Relaxed crystal structures

CdGa2Se2S2 (C2), relaxed in r2SCAN:
{"group": "C2", "cell": {"a": 7.98, "b": 10.489, "c": 5.648, "beta": 133.64}, "sites": [["Cd", "2a", 0, 0, 0], ["Ga", "2a", 0, 0.4977, 0], ["Ga", "2b", 0, 0.7407, 0.5], ["Se", "4c", 0.2239, 0.3565, 0.4669], ["S", "4c", 0.2208, 0.6295, 0.9831]]}

Pb4SeS3 (R-3m), relaxed in r2SCAN:
{"group": "R-3m", "cell": {"a": 4.261, "c": 41.754}, "sites": [["Pb", "6c", 0, 0, 0.1258], ["Pb", "6c", 0, 0, 0.3773], ["Se", "3a", 0, 0, 0], ["S", "3b", 0, 0, 0.5], ["S", "6c", 0, 0, 0.2485]]}

Cu3PSe2S2 (Cmm2), no spin, relaxed in r2SCAN:
{"group": "Cmm2", "cell": {"a": 8.154, "b": 8.546, "c": 5.188}, "sites": [["Cu", "2a", 0, 0, 0], ["Cu", "4c", 0.25, 0.25, 0.518], ["P", "2a", 0, 0, 0.5686], ["Se", "4d", 0.2559, 0, 0.7696], ["S", "4e", 0, 0.1968, 0.3324]]}

Cu3PS4 (P-43m), no spin, relaxed in r2SCAN:
{"group": "P-43m", "cell": {"a": 5.662}, "sites": [["Cu", "3c", 0, 0.5, 0.5], ["P", "1b", 0.5, 0.5, 0.5], ["S", "4e", 0.2888, 0.2888, 0.2888]]}
